Relaxed crystal structures

CaNiGa3 (Pm-3m), relaxed in r2SCAN:
{"group": "Pm-3m", "cell": {"a": 4.561}, "sites": [["Ga", "3c", 0, 0.5, 0.5], ["Ca", "1a", 0, 0, 0], ["Ni", "1b", 0.5, 0.5, 0.5]]}

Zr3GaN (Pm-3m), relaxed in r2SCAN:
{"group": "Pm-3m", "cell": {"a": 4.435}, "sites": [["Zr", "3c", 0, 0.5, 0.5], ["Ga", "1a", 0, 0, 0], ["N", "1b", 0.5, 0.5, 0.5]]}

Zr3GaB (Pm-3m), relaxed in r2SCAN:
{"group": "Pm-3m", "cell": {"a": 4.59}, "sites": [["Zr", "3c", 0, 0.5, 0.5], ["Ga", "1a", 0, 0, 0], ["B", "1b", 0.5, 0.5, 0.5]]}

Li3GaH (Pm-3m), relaxed in r2SCAN:
{"group": "Pm-3m", "cell": {"a": 3.98}, "sites": [["Li", "3c", 0, 0.5, 0.5], ["Ga", "1a", 0, 0, 0], ["H", "1b", 0.5, 0.5, 0.5]]}

Ni3GaH (Pm-3m), relaxed in r2SCAN:
{"group": "Pm-3m", "cell": {"a": 3.587}, "sites": [["Ni", "3c", 0, 0.5, 0.5], ["Ga", "1a", 0, 0, 0], ["H", "1b", 0.5, 0.5, 0.5]]}

Ni3GaB (Pm-3m), relaxed in r2SCAN:
{"group": "Pm-3m", "cell": {"a": 3.78}, "sites": [["Ni", "3c", 0, 0.5, 0.5], ["Ga", "1a", 0, 0, 0], ["B", "1b", 0.5, 0.5, 0.5]]}

Sc3GaB (Pm-3m), relaxed in PBEsol:
{"group": "Pm-3m", "cell": {"a": 4.57}, "sites": [["Sc", "3c", 0, 0.5, 0.5], ["Ga", "1a", 0, 0, 0], ["B", "1b", 0.5, 0.5, 0.5]]}

Mg3GaO (Pm-3m), relaxed in PBEsol:
{"group": "Pm-3m", "cell": {"a": 4.243}, "sites": [["Mg", "3c", 0, 0.5, 0.5], ["Ga", "1a", 0, 0, 0], ["O", "1b", 0.5, 0.5, 0.5]]}

ScGa3H (Pm-3m), relaxed in r2SCAN:
{"group": "Pm-3m", "cell": {"a": 4.171}, "sites": [["Ga", "3c", 0, 0.5, 0.5], ["Sc", "1a", 0, 0, 0], ["H", "1b", 0.5, 0.5, 0.5]]}
